Relaxed point defects in KTlGa2S4 (C2/c)

Each is one defect in a periodic cell, named by the atoms that it adds and removes. Nearby atoms may have rearranged, and its site needn't be the most stable one. Unless it was free, the lattice is the bulk crystal's, which may come from another functional.

S in place of one Ga atom (Ga15K8S33Tl8, charge +2, atomic moments summing to 0.7 μB), loosely relaxed in r2SCAN+rVV10:
64
Lattice="0 -10.3241 0 -10.3246 0 0.0178 2.6014 0 -14.7201" pbc="T T T"
S -3.192 -8.35 -13.667
S 2.048 -3.302 -13.709
S -0.635 -5.842 -13.639
S -5.773 -0.706 -13.643
K 1.891 -8.388 -13.128
K -3.25 -3.279 -13.121
Tl -5.835 -5.754 -12.957
Tl -0.667 -0.605 -12.967
Ga 0.687 -4.505 -12.363
Ga -4.496 -9.653 -12.34
Ga -7.095 -1.978 -12.269
Ga -1.929 -7.104 -12.241
S -5.881 -8.355 -11.101
S -0.702 -3.212 -11.107
S 1.905 -5.876 -11.011
S -3.231 -0.705 -11.046
S 1.933 -0.588 -11.043
S -0.582 -8.364 -10.907
S -3.172 -5.745 -10.893
S -5.741 -3.217 -10.91
Ga 0.66 -1.962 -9.769
Ga -1.976 -9.679 -9.699
Ga -4.528 -7.14 -9.723
Ga -7.134 -4.517 -9.686
Tl -0.544 -5.719 -9.12
Tl -5.75 -0.562 -9.121
K -8.299 -8.41 -8.951
K -3.177 -3.138 -8.96
S -5.906 -5.919 -8.373
S -0.692 -0.726 -8.406
S -3.409 -8.557 -8.329
S -8.501 -3.307 -8.329
S 0.171 -7.073 -6.866
S -2.043 -4.427 -6.379
S -4.623 -1.888 -6.324
S -7.196 -9.521 -6.011
Tl -1.805 -9.51 -5.846
K -4.466 -7.003 -5.793
Tl -6.892 -4.281 -5.788
K 0.557 -1.975 -5.804
Ga -0.684 -5.806 -5.203
Ga -3.251 -3.149 -4.971
Ga -5.727 -0.663 -4.792
S -8.326 -8.37 -4.72
S -9.597 -4.544 -3.905
S -1.97 -7.077 -3.778
S -4.479 -4.584 -3.676
S -1.823 -1.939 -3.692
S -9.476 -9.681 -3.593
S -4.45 -9.567 -3.633
S -7.178 -1.93 -3.619
S -7.019 -7.293 -3.542
Ga -0.642 -8.258 -2.404
Ga -8.481 -5.787 -2.405
Ga -5.755 -3.237 -2.394
Ga -3.168 -0.668 -2.403
Tl -1.876 -4.536 -1.72
K -4.447 -7.083 -1.514
K -9.668 -1.981 -1.532
Tl -6.778 -9.969 -1.39
S -1.742 -9.751 -1.121
S -7.027 -4.637 -1.114
S -9.759 -6.975 -0.987
S -4.496 -1.922 -1.008

S in place of one Tl atom (Ga16K8S33Tl7, charge +1), loosely relaxed in r2SCAN+rVV10:
64
Lattice="0 -10.3241 0 -10.3246 0 0.0178 2.6014 0 -14.7201" pbc="T T T"
S -3.195 -8.216 -13.729
S -0.455 -5.931 -13.696
S 2.171 -3.246 -13.731
S -5.855 -0.537 -13.669
K 1.856 -8.51 -13.306
K -3.418 -3.35 -13.164
Tl -0.686 -0.67 -13.108
Ga -4.43 -9.587 -12.498
Ga 0.754 -4.456 -12.521
Ga -1.865 -7.057 -12.281
Ga -7.032 -1.906 -12.251
S -6.436 -6.427 -12.16
S -5.816 -8.117 -11.067
S -0.582 -3.294 -11.131
S -3.297 -0.561 -11.051
S -0.503 -8.373 -11.032
S -8.114 -5.827 -11.043
S -3.067 -5.641 -10.964
S -8.355 -0.529 -11.029
S -5.637 -3.077 -10.88
Ga -1.903 -9.613 -9.762
Ga 0.699 -1.937 -9.815
Ga -4.322 -6.934 -9.647
Ga -6.942 -4.35 -9.59
K -3.026 -3.059 -8.956
K -8.398 -8.422 -8.876
Tl -0.69 -5.862 -8.94
Tl -5.822 -0.667 -8.941
S -0.687 -0.72 -8.468
S -3.17 -8.357 -8.342
S -5.75 -5.786 -8.323
S -8.439 -3.241 -8.346
S 0.628 -7.135 -6.367
S -1.956 -4.541 -6.375
S -4.563 -1.966 -6.403
S -7.114 -9.669 -6.316
K 0.626 -1.921 -5.772
K -4.563 -7.139 -5.726
Tl -1.924 -9.684 -5.609
Tl -7.1 -4.506 -5.581
Ga -0.65 -5.835 -5.012
Ga -3.268 -3.241 -5.011
Ga -5.809 -0.675 -4.998
Ga -8.42 -8.389 -4.944
S 0.633 -9.764 -3.681
S -4.533 -9.652 -3.699
S -7.058 -7.116 -3.661
S -2.022 -7.115 -3.726
S -4.531 -4.592 -3.699
S 0.626 -4.47 -3.729
S -1.902 -1.974 -3.719
S -7.167 -1.942 -3.694
Ga -0.638 -8.364 -2.409
Ga -8.44 -5.834 -2.372
Ga -5.828 -3.248 -2.388
Ga -3.272 -0.714 -2.407
Tl -1.866 -4.567 -1.77
Tl -7.104 -9.653 -1.749
K -4.512 -7.078 -1.633
K -9.651 -1.948 -1.627
S -1.973 -9.7 -1.103
S -7.145 -4.524 -1.051
S -9.736 -7.077 -1
S -4.543 -1.968 -1

K in place of one S atom (Ga16K9S31Tl8, charge +1), relaxed in r2SCAN+rVV10:
64
Lattice="0 -10.3241 0 -10.3246 0 0.0178 2.6014 0 -14.7201" pbc="T T T"
S -3.293 -8.547 -13.704
S -0.868 -5.714 -13.743
S 2.009 -3.426 -13.659
K 1.484 -7.734 -13.646
S -6.299 -0.524 -13.287
Tl -0.883 -0.558 -13.181
K -3.257 -3.276 -13.124
Tl -5.871 -5.756 -13.006
Ga -2.112 -7.09 -12.412
Ga 0.565 -4.562 -12.354
Ga -4.608 -9.736 -12.235
Ga -7.422 -2.132 -11.944
K 1.942 -9.561 -11.206
S -0.668 -8.276 -11.153
S -0.707 -3.23 -11.066
S 1.933 -5.95 -11.044
S -3.23 -5.723 -11.017
S -5.707 -3.295 -10.974
S -3.193 -0.757 -11.019
S -5.775 -8.31 -10.912
Ga 1.047 -2.09 -10.111
Ga -1.799 -9.713 -9.81
Ga -7.024 -4.597 -9.694
Ga -4.341 -7.115 -9.635
Tl -0.557 -5.734 -9.068
K -3.206 -3.295 -8.929
Tl -5.596 -0.589 -8.904
S -0.045 -0.446 -8.795
K -8.044 -7.925 -8.535
S -8.414 -3.387 -8.394
S -3.129 -8.54 -8.345
S -5.67 -5.821 -8.304
S -7.128 -9.76 -6.285
S 0.515 -7.226 -6.28
S -1.948 -4.559 -6.306
S -4.538 -1.995 -6.342
K 0.624 -1.978 -5.895
Tl -1.802 -9.676 -5.676
K -4.438 -7.137 -5.723
Tl -7.029 -4.451 -5.643
Ga -3.221 -3.243 -4.955
Ga -8.413 -8.431 -4.925
Ga -0.65 -5.831 -4.924
Ga -5.784 -0.696 -4.94
S -9.669 -9.849 -3.667
S -4.519 -9.648 -3.665
S -7.01 -7.14 -3.708
S -4.51 -4.601 -3.661
S 0.643 -4.452 -3.683
S -7.17 -1.964 -3.666
S -1.857 -1.976 -3.661
S -2.004 -7.131 -3.633
Ga -0.598 -8.436 -2.429
Ga -8.37 -5.83 -2.442
Ga -5.808 -3.242 -2.38
Ga -3.243 -0.695 -2.399
Tl -7.216 -9.694 -1.659
Tl -1.996 -4.454 -1.693
K -4.595 -7.132 -1.61
K -9.658 -1.988 -1.447
S -1.893 -9.752 -1.059
S -9.513 -7.242 -1.079
S -7.092 -4.557 -1.04
S -4.486 -1.997 -0.991

K in place of one S atom (Ga16K9S31Tl8, charge +3), relaxed in r2SCAN+rVV10:
64
Lattice="0 -10.3241 0 -10.3246 0 0.0178 2.6014 0 -14.7201" pbc="T T T"
S -0.465 -5.915 -13.691
S -3.269 -8.231 -13.639
S 2.307 -3.531 -13.555
S -5.788 -0.674 -13.583
K 2.106 -8.748 -13.347
Tl -5.5 -5.989 -13.321
K -3.481 -3.003 -13.171
Tl -0.934 -0.278 -13.206
Ga 0.23 -3.938 -12.993
Ga -4.573 -9.553 -12.292
Ga -1.936 -6.97 -12.246
Ga -7.054 -1.936 -12.162
S -0.809 -3.131 -11.262
S -0.464 -8.264 -11.059
K 1.919 -5.943 -11.081
S -5.981 -8.251 -11.021
S -3.222 -5.568 -11.021
S 1.944 -0.57 -11.032
S -3.225 -0.545 -11.036
S -5.637 -3.155 -10.812
Ga 0.605 -1.931 -9.894
Ga -1.88 -9.554 -9.773
Ga -4.508 -6.982 -9.813
Ga -6.704 -3.984 -9.112
K -2.966 -3.007 -8.905
Tl -5.513 -0.294 -8.89
K -8.528 -8.731 -8.729
Tl -0.933 -6.003 -8.745
S -8.756 -3.53 -8.508
S -0.666 -0.67 -8.477
S -3.183 -8.241 -8.42
S -6.005 -5.945 -8.385
S 0.712 -7.12 -6.354
S -4.687 -2.117 -6.402
S -1.933 -4.562 -6.328
S -7.111 -9.775 -6.243
K 0.717 -1.95 -5.785
K -4.577 -7.212 -5.725
Tl -1.924 -9.72 -5.607
Tl -7.136 -4.586 -5.483
Ga -0.601 -5.865 -4.993
Ga -3.294 -3.281 -5.009
Ga -8.396 -8.429 -4.921
Ga -5.819 -0.786 -4.926
S -1.873 -1.999 -3.791
S -4.525 -9.746 -3.661
S -1.993 -7.147 -3.732
S -4.507 -4.675 -3.682
S 0.648 -4.483 -3.689
S -9.67 -9.809 -3.649
S -7.035 -7.165 -3.616
S -7.142 -1.998 -3.534
Ga -0.634 -8.417 -2.428
Ga -8.422 -5.866 -2.37
Ga -3.209 -0.787 -2.415
Ga -5.713 -3.297 -2.34
Tl -1.872 -4.613 -1.855
Tl -7.113 -9.72 -1.723
K -4.468 -7.198 -1.616
K -9.743 -1.967 -1.553
S -1.939 -9.746 -1.106
S -9.755 -7.09 -0.994
S -7.079 -4.581 -1.024
S -4.309 -2.154 -0.935

K in place of one S atom (Ga16K9S31Tl8, charge -1), loosely relaxed in r2SCAN+rVV10:
64
Lattice="0 -10.3241 0 -10.3246 0 0.0178 2.6014 0 -14.7201" pbc="T T T"
S -3.144 -8.381 -13.671
S -0.611 -5.826 -13.662
S 2.107 -3.272 -13.677
S -5.727 -0.683 -13.612
K -3.331 -3.131 -13.165
K 1.919 -8.324 -13.101
Tl -5.938 -5.574 -13.088
Tl -0.816 -0.426 -13.1
Ga 0.666 -4.453 -12.363
Ga -4.504 -9.595 -12.32
Ga -1.943 -7.047 -12.269
Ga -7.065 -1.897 -12.221
S -0.73 -3.109 -11.195
S -5.883 -8.286 -11.075
S 1.917 -5.853 -11.056
S 1.935 -0.507 -11.058
S -0.576 -8.312 -10.954
S -3.227 -5.638 -11.034
S -3.272 -0.615 -10.928
S -5.751 -3.132 -10.819
Ga -4.506 -7.015 -9.795
Ga 0.607 -1.864 -9.846
Ga -1.936 -9.587 -9.672
Ga -7.182 -4.489 -9.725
Tl -0.634 -5.748 -8.96
K -2.992 -3.117 -8.968
K -8.429 -8.467 -8.825
Tl -5.495 -0.2 -8.773
S -5.88 -5.838 -8.383
S -8.631 -3.295 -8.409
S -0.607 -0.593 -8.39
S -3.293 -8.312 -8.35
K -6.155 -3.066 -6.63
S -3.777 -1.449 -6.423
S 0.22 -7.241 -6.339
S -1.922 -4.462 -6.269
Tl -7.966 -5.527 -5.853
K 0.46 -1.997 -5.677
K -4.417 -6.982 -5.649
Tl -1.88 -9.531 -5.413
Ga -5.653 -0.01 -5.385
Ga -8.373 -8.902 -5.317
Ga -3.105 -3.007 -4.972
Ga -0.807 -5.86 -4.87
S -4.622 -4.373 -3.955
S -7.073 -1.653 -3.99
S -7.125 -7.249 -3.756
S 0.612 -4.527 -3.665
S 0.567 -9.77 -3.539
S -4.423 -9.455 -3.485
S -1.804 -1.931 -3.467
S -2.066 -6.997 -3.39
Ga -5.886 -3.01 -2.642
Ga -8.369 -5.899 -2.409
Ga -0.605 -8.361 -2.255
Ga -3.229 -0.573 -2.281
Tl -7.077 -9.683 -1.878
K -4.743 -6.842 -1.609
Tl -2.175 -4.284 -1.632
K -9.5 -1.974 -1.597
S -7.092 -4.397 -1.221
S -4.575 -1.957 -1.055
S -1.871 -9.705 -0.868
S -9.543 -7.127 -0.892

K in place of one S atom (Ga16K9S31Tl8, charge -3), loosely relaxed in r2SCAN+rVV10:
64
Lattice="0 -10.3241 0 -10.3246 0 0.0178 2.6014 0 -14.7201" pbc="T T T"
S -0.288 -6.102 -13.935
S 1.989 -3.211 -13.785
S -5.711 -0.574 -13.753
S -3.148 -8.336 -13.745
Tl -6.16 -5.516 -13.268
K -3.583 -2.884 -13.152
K 1.974 -8.35 -13.1
Tl -0.204 -0.735 -12.717
Ga 0.671 -4.582 -12.562
Ga -4.434 -9.593 -12.415
Ga -1.837 -6.978 -12.168
Ga -7.612 -1.377 -12.245
S -3.826 -5.524 -11.523
S -1.031 -3.671 -11.399
S -8.224 -5.737 -11.134
S -3.013 -0.534 -11.125
S -5.902 -8.583 -10.909
S -6.031 -2.617 -10.785
S 0.352 -8.975 -10.409
Ga 0.264 -2.172 -10.065
Ga -4.578 -6.945 -10.019
Ga -1.6 -9.688 -9.687
Ga -7.161 -4.24 -9.736
Tl -0.687 -6.174 -9.605
K -3.305 -3.476 -9.136
K -7.789 -0.537 -9.085
S -3.004 -8.052 -8.654
Tl -4.582 -0.208 -8.717
K -7.982 -7.517 -8.624
S -5.675 -5.594 -8.483
S -8.729 -3.523 -8.271
S -1.3 -1.111 -8.232
S -7.082 -9.651 -6.324
S 0.484 -7.234 -6.304
S -2.005 -4.6 -6.328
S -4.731 -2.185 -6.296
K -4.435 -7.037 -5.858
Tl -1.852 -9.593 -5.803
Tl -7.097 -4.438 -5.79
K 0.456 -2.109 -5.818
Ga -5.84 -0.705 -4.955
Ga -8.447 -8.424 -4.935
Ga -0.699 -5.85 -4.949
Ga -3.278 -3.312 -4.949
S 0.581 -9.86 -3.781
S -4.517 -9.644 -3.765
S -7.03 -7.116 -3.766
S -1.935 -1.914 -3.787
S 0.628 -4.497 -3.713
S -7.243 -1.958 -3.697
S -2.043 -7.099 -3.607
S -4.525 -4.653 -3.612
Ga -0.653 -8.465 -2.462
Ga -8.394 -5.868 -2.447
Ga -5.826 -3.215 -2.438
Ga -3.272 -0.673 -2.424
K -4.551 -7.157 -1.587
K -9.707 -1.917 -1.575
Tl -1.998 -4.463 -1.526
Tl -7.119 -9.591 -1.398
S -1.922 -9.746 -1.082
S -9.562 -7.291 -1.099
S -7.133 -4.523 -1.094
S -4.547 -1.948 -1.045

K in place of one S atom (Ga16K9S31Tl8, charge +2, atomic moments summing to 0.6 μB), relaxed in r2SCAN+rVV10:
64
Lattice="0 -10.3241 0 -10.3246 0 0.0178 2.6014 0 -14.7201" pbc="T T T"
S -3.26 -8.256 -13.665
S -0.496 -5.859 -13.698
S -5.744 -0.71 -13.574
S 2.375 -3.603 -13.499
K 2.089 -8.739 -13.329
Tl -5.502 -5.995 -13.29
Ga 0.075 -3.631 -13.188
Tl -0.771 -0.508 -13.157
K -3.366 -3.087 -13.133
Ga -4.516 -9.589 -12.314
Ga -1.902 -6.979 -12.308
Ga -7.034 -1.996 -12.18
K 1.765 -5.751 -11.16
S -0.44 -8.267 -11.076
S -3.146 -0.575 -11.054
S -5.95 -8.3 -11.045
S -3.206 -5.619 -11.01
S -0.6 -3.444 -10.983
S 1.95 -0.617 -11.044
S -5.576 -3.118 -10.754
Ga -1.828 -9.559 -9.781
Ga -4.495 -7.031 -9.82
Ga 0.658 -1.982 -9.824
Ga -6.63 -3.99 -9.068
K -2.902 -2.963 -8.907
Tl -5.514 -0.319 -8.934
K -8.483 -8.659 -8.786
Tl -0.918 -5.991 -8.791
S -0.597 -0.626 -8.45
S -3.176 -8.289 -8.419
S -6.012 -6.003 -8.409
S -8.601 -3.431 -8.325
S -4.702 -2.15 -6.431
S -7.153 -9.745 -6.265
S 0.658 -7.161 -6.321
S -1.984 -4.592 -6.326
K -4.572 -7.155 -5.746
K 0.65 -1.922 -5.75
Tl -1.875 -9.648 -5.626
Tl -7.187 -4.638 -5.497
Ga -0.637 -5.867 -4.98
Ga -3.322 -3.284 -5.004
Ga -5.837 -0.776 -4.999
Ga -8.412 -8.432 -4.883
S -4.546 -9.698 -3.776
S -1.914 -1.988 -3.788
S -2.024 -7.131 -3.696
S -4.534 -4.658 -3.657
S 0.624 -4.49 -3.69
S -7.212 -1.992 -3.657
S 0.638 -9.809 -3.624
S -7.047 -7.172 -3.587
Ga -3.269 -0.727 -2.48
Ga -0.654 -8.408 -2.404
Ga -8.442 -5.868 -2.356
Ga -5.804 -3.256 -2.406
Tl -1.929 -4.572 -1.787
Tl -7.022 -9.825 -1.707
K -4.479 -7.196 -1.588
K -9.736 -2.001 -1.501
S -1.997 -9.738 -1.114
S -9.791 -7.068 -0.977
S -7.132 -4.526 -1.044
S -4.548 -1.945 -1.046

K in place of one S atom (Ga16K9S31Tl8, charge -2, atomic moments summing to 0.6 μB), loosely relaxed in r2SCAN+rVV10:
64
Lattice="0 -10.3241 0 -10.3246 0 0.0178 2.6014 0 -14.7201" pbc="T T T"
S -0.345 -6.106 -13.889
S -3.562 -8.083 -13.834
S 2.105 -3.286 -13.808
S -6 -0.472 -13.607
Tl -5.843 -5.821 -13.197
K 1.971 -8.356 -13.118
K -3.734 -2.839 -13.138
Tl -0.234 -0.787 -12.915
Ga 0.731 -4.6 -12.598
Ga -4.562 -9.51 -12.412
Ga -1.894 -7.177 -12.233
Ga -7.676 -1.633 -12.116
S -0.905 -3.458 -11.48
S -3.595 -5.472 -11.357
S -2.967 -0.405 -11.298
S -8.192 -5.74 -11.148
S -5.871 -8.487 -10.798
S -5.959 -2.641 -10.762
S 0.483 -9.018 -10.451
Ga 0.388 -2.184 -10.04
Ga -4.473 -6.904 -9.912
Ga -1.533 -9.612 -9.823
Tl -0.68 -6.177 -9.707
Ga -7.104 -4.28 -9.75
K -3.23 -3.441 -9.056
K -7.669 -0.521 -9.018
Tl -4.457 -0.207 -8.778
S -2.895 -8.07 -8.608
K -7.976 -7.481 -8.599
S -5.64 -5.561 -8.427
S -8.734 -3.503 -8.36
S -1.158 -1.11 -8.43
S -7.058 -9.621 -6.302
S 0.451 -7.249 -6.317
S -2.034 -4.603 -6.334
S -4.715 -2.145 -6.293
Tl -1.867 -9.625 -5.77
K -4.482 -7.089 -5.837
K 0.422 -2.125 -5.847
Tl -7.072 -4.408 -5.712
Ga -0.728 -5.858 -4.965
Ga -8.464 -8.414 -4.941
Ga -3.297 -3.319 -4.941
Ga -5.85 -0.704 -4.934
S 0.559 -9.854 -3.784
S -1.947 -1.947 -3.757
S -4.552 -9.66 -3.706
S -7.069 -7.118 -3.726
S -2.085 -7.133 -3.66
S 0.593 -4.5 -3.731
S -7.248 -1.969 -3.684
S -4.575 -4.661 -3.627
Ga -0.696 -8.461 -2.475
Ga -8.437 -5.845 -2.433
Ga -5.845 -3.227 -2.402
Ga -3.298 -0.707 -2.407
K -4.543 -7.196 -1.586
K -9.714 -1.932 -1.59
Tl -2.016 -4.499 -1.527
Tl -7.328 -9.547 -1.443
S -1.959 -9.74 -1.087
S -9.653 -7.244 -1.105
S -7.19 -4.502 -1.068
S -4.531 -2.004 -1

Ga in place of one S atom (Ga17K8S31Tl8, charge +1), relaxed in r2SCAN+rVV10:
64
Lattice="0 -10.3241 0 -10.3246 0 0.0178 2.6014 0 -14.7201" pbc="T T T"
S -1.155 -5.485 -13.892
S 1.692 -2.92 -13.95
S -3.33 -8.306 -13.678
S -5.787 -0.707 -13.591
K 2.123 -8.576 -13.204
Tl -5.565 -6.037 -13.158
K -3.37 -3.125 -13.097
Tl -0.523 -0.764 -13.141
Ga 0.706 -4.683 -12.949
Ga -1.989 -6.989 -12.372
Ga -4.516 -9.663 -12.275
Ga -7.213 -2.011 -12.347
S -0.457 -8.193 -11.167
S -6.014 -3.498 -11.132
S -3.11 -0.662 -11.07
S 1.922 -0.589 -11.057
S -5.894 -8.372 -10.95
S -3.246 -5.669 -11.007
Ga 1.464 -5.375 -10.819
S -0.24 -3.616 -10.765
Ga -1.808 -9.589 -9.845
Ga -4.498 -7.071 -9.731
Ga 0.818 -1.962 -9.625
Ga -7.112 -4.527 -9.343
K -3.05 -3.114 -8.975
Tl -5.85 -0.804 -9.031
K -8.386 -8.477 -8.862
Tl -1.02 -6.156 -8.708
S -3.117 -8.352 -8.418
S -0.557 -0.564 -8.446
S -5.604 -5.761 -8.231
S -8.044 -2.872 -8.094
S -4.408 -1.891 -6.359
S -7.03 -9.621 -6.284
S 0.804 -7.023 -6.321
S -1.851 -4.42 -6.308
K -4.602 -7.207 -5.695
K 0.561 -1.92 -5.702
Tl -2.033 -9.805 -5.638
Tl -7.144 -4.612 -5.541
Ga -0.592 -5.812 -4.996
Ga -5.768 -0.691 -4.999
Ga -8.366 -8.39 -4.887
Ga -3.234 -3.214 -4.932
S -1.995 -7.141 -3.814
S 0.645 -9.751 -3.657
S -4.528 -9.656 -3.659
S -4.514 -4.607 -3.679
S 0.644 -4.451 -3.67
S -7.146 -1.97 -3.738
S -1.875 -1.964 -3.588
S -7.044 -7.156 -3.505
Ga -0.663 -8.366 -2.43
Ga -5.801 -3.239 -2.4
Ga -8.44 -5.816 -2.323
Ga -3.267 -0.686 -2.339
Tl -1.915 -4.588 -1.822
Tl -7.015 -9.798 -1.685
K -4.433 -7.209 -1.641
K -9.556 -1.952 -1.624
S -2.015 -9.603 -1.046
S -9.858 -6.993 -0.987
S -7.172 -4.446 -1.017
S -4.603 -1.915 -0.98

Ga in place of one S atom (Ga17K8S31Tl8, charge +3), loosely relaxed in r2SCAN+rVV10:
64
Lattice="0 -10.3241 0 -10.3246 0 0.0178 2.6014 0 -14.7201" pbc="T T T"
S -3.196 -8.331 -13.659
S -0.541 -5.952 -13.717
S 2.325 -3.52 -13.677
S -5.728 -0.738 -13.638
Tl -0.866 -0.341 -13.255
K 1.938 -8.372 -13.213
Tl -5.605 -5.939 -13.232
K -3.325 -3.118 -13.178
Ga 0.467 -4.235 -12.825
Ga -4.516 -9.646 -12.336
Ga -7.041 -1.961 -12.252
Ga -1.937 -7.064 -12.234
S 1.946 -0.556 -11.15
S -5.913 -8.348 -11.079
S -0.6 -3.356 -11.075
S -0.501 -8.338 -11.015
S -3.201 -5.645 -10.992
S -3.205 -0.669 -11.036
S -5.629 -3.183 -10.89
Ga 0.927 -5.212 -10.066
Ga 0.692 -1.839 -9.863
Ga -1.883 -9.662 -9.787
Ga -4.53 -7.069 -9.838
Ga -6.756 -4.254 -9.385
Tl -5.628 -0.449 -8.964
K -8.365 -8.466 -8.888
K -2.976 -3.059 -8.897
Tl -1.176 -6.292 -8.591
S -0.625 -0.688 -8.451
S -3.189 -8.32 -8.413
S -5.933 -6.001 -8.362
S -8.578 -3.364 -8.42
S 0.705 -7.062 -6.379
S -4.61 -2.025 -6.402
S -7.099 -9.732 -6.293
S -1.889 -4.525 -6.332
K -4.558 -7.187 -5.709
K 0.719 -1.906 -5.738
Tl -1.935 -9.726 -5.581
Tl -7.089 -4.519 -5.508
Ga -8.393 -8.401 -4.966
Ga -0.583 -5.828 -4.961
Ga -3.277 -3.239 -5.015
Ga -5.794 -0.719 -4.949
S -1.861 -1.968 -3.775
S 0.647 -9.757 -3.696
S -4.502 -9.679 -3.673
S -7.04 -7.125 -3.668
S -1.989 -7.109 -3.722
S -4.509 -4.625 -3.708
S -9.66 -4.445 -3.656
S -7.142 -1.947 -3.589
Ga -0.625 -8.373 -2.419
Ga -8.401 -5.835 -2.374
Ga -5.74 -3.247 -2.367
Ga -3.205 -0.727 -2.416
Tl -1.916 -4.538 -1.843
Tl -7.133 -9.668 -1.735
K -4.516 -7.136 -1.644
K -9.734 -1.901 -1.588
S -1.902 -9.725 -1.083
S -9.695 -7.094 -0.997
S -7.042 -4.574 -1.033
S -4.353 -2.079 -0.982

Ga in place of one S atom (Ga17K8S31Tl8, charge +5), loosely relaxed in r2SCAN+rVV10:
64
Lattice="0 -10.3241 0 -10.3246 0 0.0178 2.6014 0 -14.7201" pbc="T T T"
S -3.247 -8.44 -13.773
S -0.49 -6.043 -13.749
S 2.294 -3.648 -13.629
S -5.791 -0.825 -13.64
Tl -5.611 -5.95 -13.355
K 1.949 -8.425 -13.251
Tl -0.854 -0.414 -13.326
K -3.38 -3.095 -13.217
Ga 0.408 -4.298 -12.761
Ga -4.566 -9.713 -12.393
Ga -1.996 -7.15 -12.432
Ga -7.112 -2.045 -12.261
S -5.981 -8.413 -11.164
S -0.792 -3.412 -11.169
S -3.253 -5.749 -11.076
S -3.259 -0.708 -11.07
S 1.888 -0.686 -11.079
S -0.564 -8.344 -11.047
S -5.742 -3.273 -10.822
Ga 0.466 -1.974 -9.976
Ga -4.612 -7.192 -9.893
Ga -1.962 -9.724 -9.804
Tl -1.241 -6.317 -9.377
Ga -6.859 -4.401 -9.36
Tl -5.691 -0.505 -9.062
K -8.474 -8.63 -8.899
K -3.099 -3.113 -8.947
S -3.145 -8.255 -8.478
S -0.705 -0.762 -8.48
S -6.09 -6.189 -8.417
S -8.71 -3.487 -8.384
Ga 0.179 -5.085 -7.568
S 0.629 -6.997 -6.39
S -1.741 -4.527 -6.357
S -4.447 -1.85 -6.435
S -6.949 -9.616 -6.336
K -4.485 -7.174 -5.766
K 0.889 -1.705 -5.759
Tl -1.981 -9.702 -5.644
Tl -6.846 -4.352 -5.526
Ga -8.173 -8.298 -4.974
Ga -3.153 -3.007 -5.006
Ga -5.694 -0.622 -4.942
Ga -0.618 -5.84 -4.763
S -9.607 -9.593 -3.829
S -4.343 -4.525 -3.828
S -1.707 -1.838 -3.789
S -6.919 -6.967 -3.721
S -9.594 -4.392 -3.717
S -4.453 -9.614 -3.601
S -2.017 -7.119 -3.642
S -7.039 -1.915 -3.641
Ga -0.559 -8.363 -2.415
Ga -8.331 -5.753 -2.404
Ga -5.621 -3.201 -2.417
Ga -3.117 -0.671 -2.403
Tl -7.158 -9.614 -1.751
Tl -1.881 -4.454 -1.762
K -4.536 -7.028 -1.65
K -9.634 -1.912 -1.6
S -1.723 -9.787 -1.078
S -6.921 -4.538 -1.095
S -9.605 -7.054 -1.047
S -4.213 -2.111 -1.01

Ga in place of one S atom (Ga17K8S31Tl8, charge -1), relaxed in r2SCAN+rVV10:
64
Lattice="0 -10.3241 0 -10.3246 0 0.0178 2.6014 0 -14.7201" pbc="T T T"
S 2.341 -3.628 -13.834
S -5.314 -1.036 -13.784
S -3.266 -8.264 -13.639
S -0.775 -5.682 -13.53
K 1.58 -7.902 -13.312
Tl -0.839 -0.314 -13.089
Tl -5.76 -5.837 -12.988
K -3.077 -3.3 -13.04
Ga -4.487 -9.766 -12.409
Ga 0.784 -4.394 -12.375
Ga -6.931 -2.055 -12.359
Ga -2.031 -7.044 -12.142
Ga 1.776 -0.382 -11.65
S -6.041 -8.594 -11.184
S -0.362 -2.834 -11.221
S 1.893 -5.842 -10.989
S -3.179 -0.703 -11.031
S -0.658 -8.299 -10.855
S -5.609 -3.379 -10.885
S -3.364 -5.793 -10.828
Ga -4.699 -7.312 -9.746
Ga -7.088 -4.549 -9.652
Ga -1.993 -9.682 -9.632
Ga 1.022 -1.597 -9.639
Tl -5.953 -0.842 -9.157
Tl -0.408 -5.498 -9.064
K -2.965 -3.076 -8.962
K -8.442 -8.422 -8.917
S -6.066 -6.129 -8.351
S -3.506 -8.617 -8.318
S -8.426 -3.325 -8.259
S -0.731 -0.701 -8.283
S 0.593 -7.111 -6.358
S -4.569 -2.011 -6.353
S -7.115 -9.707 -6.34
S -1.945 -4.534 -6.286
K -4.454 -7.046 -5.765
Tl -1.878 -9.611 -5.709
Tl -7.029 -4.475 -5.667
K 0.63 -1.977 -5.737
Ga -8.382 -8.375 -4.992
Ga -3.249 -3.222 -4.952
Ga -5.805 -0.668 -4.989
Ga -0.62 -5.815 -4.936
S -9.663 -9.765 -3.723
S -4.519 -9.619 -3.711
S -7.006 -7.097 -3.724
S -7.165 -1.929 -3.651
S -1.869 -1.941 -3.688
S -1.987 -7.069 -3.62
S -4.502 -4.593 -3.645
S -9.677 -4.464 -3.603
Ga -0.585 -8.393 -2.434
Ga -8.353 -5.848 -2.373
Ga -5.791 -3.215 -2.375
Ga -3.247 -0.653 -2.414
Tl -7.068 -9.688 -1.638
Tl -1.964 -4.449 -1.644
K -4.537 -7.061 -1.541
K -9.727 -1.834 -1.527
S -1.902 -9.685 -1.09
S -9.539 -7.236 -1.015
S -7.047 -4.556 -1.022
S -4.481 -1.948 -1.013
